Relaxed structures from a DFT study of the etch step (*Si)2Si(OH)2 + H2O(g) + NH3(g) → (*Si)Si(OH)3 + *SiH + NH3(g) (H2O breaking the Si-Si back bond, with NH3 as the proton's relay; once the site has reacted with 1 H2O) on Si(100)-(2×1), with one H on each dimer atom

They can include metastable forms and reference structures, such as a clean host or a free molecule. Learned potentials proposed many of the starting structures, and made any amorphous part.

A slab (H31NO3Si56), relaxed in r2SCAN+rVV10 with the first 32 atoms held:
91
Lattice="10.8715 0 0 0 10.8715 0 0 0 27.5" pbc="T T F"
H 0.806 0.806 6.005
H 6.239 0.804 6
H 1.912 1.912 6.005
H 7.35 1.914 6
H 3.524 3.524 6.005
H 8.957 3.522 6
H 4.63 4.63 6.005
H 10.068 4.632 6
H 0.804 6.239 6
H 6.242 6.242 6.005
H 7.348 7.348 6.005
H 1.914 7.35 6
H 3.522 8.957 6
H 8.959 8.959 6.005
H 4.632 10.068 6
H 10.066 10.066 6.005
Si 0 0 6.928
Si 5.436 0 6.928
Si 2.718 2.718 6.928
Si 8.154 2.718 6.928
Si 0 5.436 6.928
Si 5.436 5.436 6.928
Si 2.718 8.154 6.928
Si 8.154 8.154 6.928
Si 4.077 1.359 8.287
Si 9.513 1.359 8.287
Si 1.359 4.077 8.287
Si 6.795 4.077 8.287
Si 4.077 6.795 8.287
Si 9.513 6.795 8.287
Si 1.359 9.513 8.287
Si 6.795 9.513 8.287
Si 8.129 0.026 9.644
Si 5.46 2.696 9.646
Si 10.87 2.733 9.645
Si 8.157 5.419 9.64
Si 2.693 5.461 9.647
Si 0.024 8.132 9.64
Si 5.42 8.156 9.646
Si 2.735 10.862 9.64
Si 4.078 4.079 10.922
Si 9.517 9.516 10.912
Si 1.392 1.379 10.959
Si 9.51 4.079 11.033
Si 6.768 6.761 10.964
Si 4.071 9.509 11.04
Si 6.793 1.362 11.087
Si 1.357 6.801 11.084
Si 0.005 0.007 12.233
Si 8.152 8.151 12.221
Si 2.765 2.749 12.298
Si 5.391 5.396 12.313
Si 10.837 5.431 12.442
Si 5.41 10.85 12.447
Si 8.181 2.74 12.45
Si 2.723 8.183 12.461
Si 9.586 1.292 13.711
Si 1.38 4.019 13.702
Si 6.753 4.121 13.75
Si 4.115 6.761 13.746
Si 9.437 6.876 13.713
Si 6.868 9.444 13.69
Si 1.284 9.595 13.724
Si 4.033 1.402 13.757
Si 0.496 2.215 14.94
Si 7.648 5.952 14.938
Si 5.951 7.667 14.923
Si 10.353 8.678 14.925
Si 8.653 10.368 14.91
Si 2.204 0.512 14.953
Si 2.684 5.418 15.047
Si 5.667 2.491 15.054
H 6.726 1.441 15.174
O 1.712 6.546 15.804
O 3.427 4.452 16.119
H 0.925 6.204 16.241
H 0.114 2.593 16.334
H 8.021 5.61 16.349
H 5.634 8.082 16.322
H 10.663 8.348 16.349
H 8.291 10.717 16.316
H 2.556 0.126 16.355
H 5.321 2.857 16.446
H 4.007 4.882 16.807
H 2.683 7.836 17.216
H 5.757 5.929 17.731
H 3.779 8.932 17.735
O 4.838 5.739 17.937
H 4.38 6.625 18
N 3.336 8.051 17.967
H 2.789 8.208 18.805

A slab (H31NO3Si56), relaxed in r2SCAN+rVV10 with the first 32 atoms held:
91
Lattice="10.8715 0 0 0 10.8715 0 0 0 27.5" pbc="T T F"
H 0.806 0.806 6.005
H 6.239 0.804 6
H 1.912 1.912 6.005
H 7.35 1.914 6
H 3.524 3.524 6.005
H 8.957 3.522 6
H 4.63 4.63 6.005
H 10.068 4.632 6
H 0.804 6.239 6
H 6.242 6.242 6.005
H 7.348 7.348 6.005
H 1.914 7.35 6
H 3.522 8.957 6
H 8.959 8.959 6.005
H 4.632 10.068 6
H 10.066 10.066 6.005
Si 0 0 6.928
Si 5.436 0 6.928
Si 2.718 2.718 6.928
Si 8.154 2.718 6.928
Si 0 5.436 6.928
Si 5.436 5.436 6.928
Si 2.718 8.154 6.928
Si 8.154 8.154 6.928
Si 4.077 1.359 8.287
Si 9.513 1.359 8.287
Si 1.359 4.077 8.287
Si 6.795 4.077 8.287
Si 4.077 6.795 8.287
Si 9.513 6.795 8.287
Si 1.359 9.513 8.287
Si 6.795 9.513 8.287
Si 8.131 0.023 9.643
Si 5.462 2.693 9.643
Si 10.868 2.735 9.644
Si 8.16 5.42 9.641
Si 2.692 5.462 9.646
Si 0.023 8.131 9.643
Si 5.419 8.157 9.645
Si 2.733 10.864 9.641
Si 4.077 4.077 10.914
Si 9.513 9.513 10.919
Si 1.387 1.381 10.958
Si 9.518 4.085 11.04
Si 6.772 6.766 10.961
Si 4.069 9.507 11.039
Si 6.797 1.358 11.083
Si 1.355 6.797 11.087
Si 0.003 0.008 12.235
Si 8.15 8.147 12.234
Si 2.761 2.754 12.292
Si 5.398 5.391 12.297
Si 8.184 2.738 12.444
Si 5.417 10.841 12.442
Si 10.847 5.43 12.461
Si 2.72 8.181 12.46
Si 9.585 1.297 13.711
Si 4.035 1.397 13.73
Si 1.407 4.023 13.726
Si 6.759 4.121 13.735
Si 4.13 6.754 13.729
Si 9.439 6.876 13.728
Si 6.86 9.441 13.706
Si 1.276 9.591 13.729
Si 2.208 0.515 14.936
Si 0.499 2.216 14.939
Si 7.653 5.941 14.945
Si 5.95 7.65 14.935
Si 10.343 8.683 14.939
Si 8.648 10.377 14.91
Si 5.596 2.557 15.05
Si 2.628 5.531 15.063
H 6.618 1.533 15.423
O 1.534 6.655 15.599
H 2.573 0.149 16.341
H 0.127 2.578 16.341
H 5.046 3.104 16.311
H 8.025 5.585 16.349
H 5.596 8.036 16.337
H 8.28 10.738 16.313
O 3.341 4.85 16.375
H 10.633 8.401 16.376
H 1.164 6.437 16.474
H 2.548 8.407 16.902
H 2.849 4.993 17.203
H 3.854 8.292 17.861
N 2.842 8.355 17.874
O 1.623 5.982 18.261
H 2.065 6.883 18.324
H 2.605 9.243 18.298
H 1.117 5.847 19.065

A slab (H31NO3Si56), relaxed in r2SCAN+rVV10 with the first 32 atoms held:
91
Lattice="10.8715 0 0 0 10.8715 0 0 0 27.5" pbc="T T F"
H 0.806 0.806 6.005
H 6.239 0.804 6
H 1.912 1.912 6.005
H 7.35 1.914 6
H 3.524 3.524 6.005
H 8.957 3.522 6
H 4.63 4.63 6.005
H 10.068 4.632 6
H 0.804 6.239 6
H 6.242 6.242 6.005
H 7.348 7.348 6.005
H 1.914 7.35 6
H 3.522 8.957 6
H 8.959 8.959 6.005
H 4.632 10.068 6
H 10.066 10.066 6.005
Si 0 0 6.928
Si 5.436 0 6.928
Si 2.718 2.718 6.928
Si 8.154 2.718 6.928
Si 0 5.436 6.928
Si 5.436 5.436 6.928
Si 2.718 8.154 6.928
Si 8.154 8.154 6.928
Si 4.077 1.359 8.287
Si 9.513 1.359 8.287
Si 1.359 4.077 8.287
Si 6.795 4.077 8.287
Si 4.077 6.795 8.287
Si 9.513 6.795 8.287
Si 1.359 9.513 8.287
Si 6.795 9.513 8.287
Si 8.129 0.026 9.645
Si 0 2.731 9.645
Si 5.459 2.696 9.645
Si 8.157 5.42 9.638
Si 2.692 5.462 9.647
Si 0.023 8.133 9.639
Si 5.421 8.155 9.646
Si 2.736 10.861 9.641
Si 4.079 4.082 10.921
Si 9.516 9.514 10.914
Si 1.395 1.379 10.961
Si 9.508 4.079 11.029
Si 6.771 6.762 10.964
Si 4.073 9.506 11.041
Si 6.792 1.362 11.087
Si 1.355 6.803 11.083
Si 0.006 0.005 12.234
Si 8.155 8.147 12.227
Si 2.763 2.758 12.299
Si 5.394 5.398 12.312
Si 8.18 2.741 12.448
Si 10.828 5.436 12.436
Si 5.409 10.849 12.448
Si 2.726 8.179 12.461
Si 9.582 1.289 13.707
Si 1.36 4.023 13.691
Si 4.103 6.744 13.747
Si 9.437 6.873 13.724
Si 6.869 9.445 13.693
Si 1.287 9.593 13.725
Si 4.036 1.41 13.754
Si 6.755 4.123 13.751
Si 2.196 0.531 14.937
Si 0.484 2.224 14.934
Si 7.649 5.95 14.949
Si 5.944 7.66 14.91
Si 10.36 8.668 14.932
Si 8.66 10.363 14.913
Si 5.69 2.474 15.045
H 6.751 1.419 15.097
Si 2.677 5.379 15.051
O 1.669 6.343 15.922
O 3.527 4.347 15.997
H 2.545 0.171 16.349
H 0.111 2.59 16.332
H 5.622 8.086 16.314
H 8.297 10.717 16.318
H 8.008 5.611 16.361
H 10.686 8.343 16.353
H 5.405 2.786 16.464
H 2.087 6.979 16.532
H 3.99 4.772 16.75
H 3.504 8.989 17.138
H 1.919 8.854 17.42
N 2.816 8.417 17.617
H 5.422 6.317 17.691
H 3.947 6.716 17.785
O 4.557 5.975 17.941
H 2.973 8.542 18.612

A slab (H31NO3Si56), relaxed in r2SCAN+rVV10 with the first 32 atoms held:
91
Lattice="10.8715 0 0 0 10.8715 0 0 0 27.5" pbc="T T F"
H 0.806 0.806 6.005
H 6.239 0.804 6
H 1.912 1.912 6.005
H 7.35 1.914 6
H 3.524 3.524 6.005
H 8.957 3.522 6
H 4.63 4.63 6.005
H 10.068 4.632 6
H 0.804 6.239 6
H 6.242 6.242 6.005
H 7.348 7.348 6.005
H 1.914 7.35 6
H 3.522 8.957 6
H 8.959 8.959 6.005
H 4.632 10.068 6
H 10.066 10.066 6.005
Si 0 0 6.928
Si 5.436 0 6.928
Si 2.718 2.718 6.928
Si 8.154 2.718 6.928
Si 0 5.436 6.928
Si 5.436 5.436 6.928
Si 2.718 8.154 6.928
Si 8.154 8.154 6.928
Si 4.077 1.359 8.287
Si 9.513 1.359 8.287
Si 1.359 4.077 8.287
Si 6.795 4.077 8.287
Si 4.077 6.795 8.287
Si 9.513 6.795 8.287
Si 1.359 9.513 8.287
Si 6.795 9.513 8.287
Si 8.13 0.022 9.644
Si -0.001 2.733 9.645
Si 5.459 2.693 9.644
Si 8.161 5.42 9.64
Si 2.691 5.462 9.647
Si 0.023 8.13 9.642
Si 5.42 8.157 9.645
Si 2.734 10.868 9.64
Si 4.073 4.075 10.917
Si 9.513 9.511 10.916
Si 1.391 1.384 10.964
Si 9.518 4.084 11.037
Si 6.773 6.765 10.96
Si 4.071 9.512 11.035
Si 6.792 1.357 11.085
Si 1.355 6.799 11.088
Si 0.009 -0.001 12.23
Si 8.15 8.147 12.235
Si 2.758 2.761 12.309
Si 5.395 5.392 12.293
Si 8.184 2.736 12.439
Si 5.412 10.843 12.448
Si 10.843 5.431 12.459
Si 2.72 8.192 12.453
Si 9.582 1.284 13.695
Si 4.025 1.395 13.748
Si 1.392 4.033 13.739
Si 6.756 4.12 13.73
Si 4.129 6.769 13.711
Si 9.444 6.88 13.728
Si 6.864 9.442 13.708
Si 1.278 9.589 13.731
Si 0.488 2.206 14.927
Si 7.645 5.947 14.93
Si 5.941 7.657 14.934
Si 10.358 8.676 14.95
Si 8.66 10.367 14.912
Si 2.201 0.506 14.954
Si 5.658 2.497 15.032
Si 2.651 5.531 15.042
H 6.711 1.459 15.242
O 1.698 6.652 15.739
O 3.432 4.609 16.188
H 0.067 2.56 16.317
H 8 5.576 16.34
H 5.576 8.02 16.339
H 8.296 10.74 16.311
H 2.553 0.138 16.36
H 5.256 2.918 16.397
H 0.993 6.32 16.363
H 10.653 8.373 16.375
H 4.197 5.016 16.606
H 9.968 5.343 17.051
O 10.801 5.653 17.417
H 2.268 3.731 17.761
H 0.381 4.864 17.828
H 1.205 2.683 18.427
N 1.51 3.648 18.435
H 1.894 3.836 19.353

A slab (H28O3Si56), relaxed in r2SCAN+rVV10 with the first 32 atoms held:
87
Lattice="10.8715 0 0 0 10.8715 0 0 0 27.5" pbc="T T F"
H 0.806 0.806 6.005
H 6.239 0.804 6
H 1.912 1.912 6.005
H 7.35 1.914 6
H 3.524 3.524 6.005
H 8.957 3.522 6
H 4.63 4.63 6.005
H 10.068 4.632 6
H 0.804 6.239 6
H 6.242 6.242 6.005
H 7.348 7.348 6.005
H 1.914 7.35 6
H 3.522 8.957 6
H 8.959 8.959 6.005
H 4.632 10.068 6
H 10.066 10.066 6.005
Si 0 0 6.928
Si 5.436 0 6.928
Si 2.718 2.718 6.928
Si 8.154 2.718 6.928
Si 0 5.436 6.928
Si 5.436 5.436 6.928
Si 2.718 8.154 6.928
Si 8.154 8.154 6.928
Si 4.077 1.359 8.287
Si 9.513 1.359 8.287
Si 1.359 4.077 8.287
Si 6.795 4.077 8.287
Si 4.077 6.795 8.287
Si 9.513 6.795 8.287
Si 1.359 9.513 8.287
Si 6.795 9.513 8.287
Si 8.129 0.022 9.64
Si 0.002 2.733 9.648
Si 5.448 2.693 9.646
Si 8.177 5.413 9.621
Si 2.692 5.458 9.647
Si 0.026 8.121 9.641
Si 5.414 8.169 9.64
Si 2.729 0.006 9.665
Si 4.079 4.087 10.93
Si 6.818 6.793 10.905
Si 9.523 9.514 10.903
Si 1.401 1.427 11.002
Si 9.511 4.073 11.034
Si 6.78 1.348 11.076
Si 1.344 6.775 11.091
Si 4.054 9.493 11.063
Si 5.473 5.42 12.214
Si 8.156 8.162 12.225
Si 0.017 10.866 12.217
Si 8.176 2.714 12.427
Si 2.758 2.829 12.382
Si 10.817 5.419 12.468
Si 2.708 8.135 12.48
Si 5.404 10.845 12.457
Si 9.539 1.231 13.672
Si 6.78 4.142 13.689
Si 4.21 6.731 13.661
Si 9.42 6.873 13.723
Si 6.833 9.415 13.706
Si 1.274 9.571 13.72
Si 4.018 1.401 13.758
Si 1.298 4.035 13.831
H 3.562 5.628 14.421
Si 2.19 0.483 14.949
Si 0.426 2.121 14.906
Si 5.942 7.629 14.948
Si 10.322 8.684 14.92
Si 8.605 10.354 14.911
Si 5.504 2.701 15.028
Si 7.652 5.937 14.95
O 1.963 6.804 15.742
H 6.438 1.806 15.772
Si 1.567 5.213 15.858
H 4.815 3.499 16.086
H 0.026 2.429 16.316
H 8.015 5.55 16.344
H 1.433 7.367 16.319
H 5.543 8.018 16.331
H 10.647 8.367 16.346
H 8.254 10.751 16.306
H 2.533 0.113 16.354
O 0.053 5.279 16.497
H 3.352 4.079 16.651
H 10.564 4.452 16.829
O 2.481 4.385 16.926

A slab (H28O3Si56), relaxed in r2SCAN+rVV10 with the first 32 atoms held:
87
Lattice="10.8715 0 0 0 10.8715 0 0 0 27.5" pbc="T T F"
H 0.806 0.806 6.005
H 6.239 0.804 6
H 1.912 1.912 6.005
H 7.35 1.914 6
H 3.524 3.524 6.005
H 8.957 3.522 6
H 4.63 4.63 6.005
H 10.068 4.632 6
H 0.804 6.239 6
H 6.242 6.242 6.005
H 7.348 7.348 6.005
H 1.914 7.35 6
H 3.522 8.957 6
H 8.959 8.959 6.005
H 4.632 10.068 6
H 10.066 10.066 6.005
Si 0 0 6.928
Si 5.436 0 6.928
Si 2.718 2.718 6.928
Si 8.154 2.718 6.928
Si 0 5.436 6.928
Si 5.436 5.436 6.928
Si 2.718 8.154 6.928
Si 8.154 8.154 6.928
Si 4.077 1.359 8.287
Si 9.513 1.359 8.287
Si 1.359 4.077 8.287
Si 6.795 4.077 8.287
Si 4.077 6.795 8.287
Si 9.513 6.795 8.287
Si 1.359 9.513 8.287
Si 6.795 9.513 8.287
Si 8.133 0.023 9.64
Si 5.463 2.704 9.644
Si 10.857 2.74 9.641
Si 2.695 5.463 9.647
Si 0.033 8.129 9.641
Si 2.742 10.846 9.622
Si 8.144 5.427 9.663
Si 5.42 8.153 9.65
Si 1.36 1.332 10.905
Si 4.072 4.079 10.925
Si 9.512 9.502 10.905
Si 6.728 6.755 11.005
Si 4.078 9.512 11.039
Si 6.804 1.372 11.074
Si 9.526 4.1 11.057
Si 1.381 6.813 11.092
Si 2.751 2.671 12.201
Si 8.166 8.135 12.222
Si 10.865 10.865 12.23
Si 5.323 5.399 12.385
Si 5.441 10.847 12.429
Si 8.179 2.749 12.453
Si 0.007 5.454 12.469
Si 2.733 8.208 12.479
Si 1.414 3.932 13.617
Si 9.598 1.313 13.702
Si 4.017 1.374 13.694
Si 9.462 6.89 13.735
Si 6.928 9.486 13.673
Si 1.272 9.6 13.737
Si 6.755 4.137 13.753
Si 4.114 6.847 13.844
H 2.472 4.607 14.419
Si 2.215 0.505 14.948
Si 0.519 2.209 14.924
Si 7.676 5.959 14.946
Si 6.037 7.723 14.901
Si 8.678 10.409 14.915
Si 5.442 2.672 15.03
Si 10.354 8.692 14.968
H 6.318 1.756 15.817
O 1.316 6.306 15.836
Si 2.923 6.632 15.886
H 4.621 3.396 16.048
H 1.062 5.406 16.056
H 2.596 0.163 16.349
H 0.145 2.645 16.305
H 5.732 8.121 16.313
H 8.263 10.783 16.299
H 8.036 5.609 16.353
O 2.885 8.177 16.431
H 10.66 8.394 16.389
H 3.739 8.584 16.6
H 4.153 4.902 16.657
O 3.695 5.689 16.971

A slab (H28O3Si56), relaxed in r2SCAN+rVV10 with the first 32 atoms held:
87
Lattice="10.8715 0 0 0 10.8715 0 0 0 27.5" pbc="T T F"
H 0.806 0.806 6.005
H 6.239 0.804 6
H 1.912 1.912 6.005
H 7.35 1.914 6
H 3.524 3.524 6.005
H 8.957 3.522 6
H 4.63 4.63 6.005
H 10.068 4.632 6
H 0.804 6.239 6
H 6.242 6.242 6.005
H 7.348 7.348 6.005
H 1.914 7.35 6
H 3.522 8.957 6
H 8.959 8.959 6.005
H 4.632 10.068 6
H 10.066 10.066 6.005
Si 0 0 6.928
Si 5.436 0 6.928
Si 2.718 2.718 6.928
Si 8.154 2.718 6.928
Si 0 5.436 6.928
Si 5.436 5.436 6.928
Si 2.718 8.154 6.928
Si 8.154 8.154 6.928
Si 4.077 1.359 8.287
Si 9.513 1.359 8.287
Si 1.359 4.077 8.287
Si 6.795 4.077 8.287
Si 4.077 6.795 8.287
Si 9.513 6.795 8.287
Si 1.359 9.513 8.287
Si 6.795 9.513 8.287
Si 8.131 0.023 9.639
Si 5.463 2.703 9.645
Si 10.858 2.74 9.639
Si 2.696 5.462 9.646
Si 0.032 8.129 9.64
Si 2.743 10.846 9.623
Si 8.142 5.428 9.664
Si 5.421 8.153 9.652
Si 1.362 1.336 10.905
Si 4.072 4.078 10.925
Si 9.51 9.501 10.904
Si 6.726 6.754 11.009
Si 4.082 9.515 11.042
Si 6.803 1.369 11.076
Si 9.524 4.098 11.054
Si 1.382 6.815 11.088
Si 2.754 2.67 12.206
Si 8.164 8.137 12.226
Si 10.863 10.868 12.224
Si 8.177 2.747 12.449
Si 5.324 5.392 12.389
Si 5.44 10.851 12.44
Si 0.008 5.452 12.46
Si 2.737 8.207 12.476
Si 1.413 3.938 13.612
Si 9.598 1.314 13.698
Si 4.026 1.386 13.709
Si 9.464 6.881 13.73
Si 6.925 9.483 13.683
Si 1.28 9.608 13.724
Si 6.752 4.123 13.753
Si 4.119 6.848 13.843
H 2.466 4.623 14.411
Si 2.214 0.513 14.944
Si 0.518 2.214 14.917
Si 7.675 5.952 14.934
Si 6.037 7.72 14.915
Si 10.357 8.695 14.942
Si 8.681 10.411 14.917
Si 5.424 2.7 15.062
H 6.305 1.774 15.833
Si 2.949 6.633 15.892
H 4.617 3.475 16.042
O 1.374 6.182 16.005
H 1.208 5.248 16.16
H 0.14 2.648 16.299
H 8.035 5.603 16.343
H 5.733 8.081 16.332
O 2.92 8.231 16.267
H 8.284 10.777 16.309
H 2.568 0.172 16.352
H 10.688 8.384 16.362
H 2.198 8.517 16.835
O 3.72 5.7 16.994
H 4.676 5.763 17.056
